Relaxed structures from a DFT study of a free-standing (001) film of 3 cation layers cut from polar orthorhombic (Pca21) HfO2; polar axis c, 1×2 cell, with 1 × (O²⁻ added on the positive face and O²⁻ taken off on the negative face) per 52 Å² cell

They can include metastable forms, forms that only their symmetry keeps from distorting, and reference structures, such as a clean host or a free molecule. Many lattices were held, and may come from another functional. Learned potentials proposed many of the starting structures, and made any amorphous part.

A film (12 Hf and 24 O atoms), relaxed in r2SCAN+rVV10:
36
Lattice="5.0147 0 0 0 10.4495 0 0 0 21.6" pbc="T T F"
O 2.844 1.553 7.011
O 2.768 8.765 7.102
O 0.174 6.793 7.576
O 0.089 10.045 7.673
Hf 1.984 10.395 7.847
O 0.211 3.792 7.952
Hf 4.228 8.362 8.32
Hf 3.699 2.633 8.377
Hf 0.923 5.475 8.788
O 2.611 4.042 9.382
O 2.332 1.327 9.52
O 2.694 9.285 9.578
O 2.414 6.615 9.658
O 4.69 1.855 10.03
O 4.859 6.898 10.122
O 0.154 9.463 10.193
O 0.34 4.524 10.62
Hf 1.357 2.685 10.719
Hf 3.737 0.218 10.89
Hf 1.407 8.083 10.853
Hf 3.575 5.469 10.969
O 2.651 3.856 11.932
O 2.252 1.332 12.05
O 2.741 9.195 12.062
O 2.217 6.559 12.23
O 4.674 0.617 12.75
O 0.211 3.143 12.839
O 0.358 8.513 12.757
O 4.507 5.904 12.963
Hf 1.224 4.802 13.142
Hf 3.618 7.79 13.305
Hf 1.504 10.253 13.449
Hf 3.352 2.443 13.472
O 2.448 4.02 14.44
O 2.398 1.126 14.589
O 2.506 8.732 14.552

A film (12 Hf and 24 O atoms), relaxed in r2SCAN+rVV10:
36
Lattice="5.0147 0 0 0 10.4495 0 0 0 21.2" pbc="T T F"
O 0.479 1.018 7.008
O 2.987 3.631 7.007
O 0.479 6.243 7.008
O 2.986 8.856 7.007
Hf 4.286 2.305 7.88
Hf 1.779 4.917 7.88
Hf 4.286 7.53 7.881
Hf 1.779 10.142 7.88
O 2.848 1.184 8.724
O 0.341 3.796 8.724
O 2.848 6.409 8.724
O 0.341 9.021 8.724
O 0.109 1.485 9.735
O 2.618 4.096 9.735
O 0.109 6.71 9.736
O 2.618 9.321 9.735
Hf 3.714 0.366 10.601
Hf 1.207 2.978 10.6
Hf 3.714 5.59 10.601
Hf 1.207 8.203 10.6
O 2.304 1.485 11.466
O 4.813 4.098 11.465
O 2.304 6.71 11.466
O 4.813 9.323 11.465
O 4.583 1.188 12.475
O 2.077 3.801 12.475
O 4.583 6.413 12.475
O 2.077 9.025 12.475
Hf 3.147 2.31 13.318
Hf 0.64 4.923 13.318
Hf 3.147 7.535 13.319
Hf 0.64 10.147 13.318
O 1.938 1.025 14.193
O 4.446 3.637 14.192
O 1.938 6.25 14.193
O 4.446 8.862 14.192
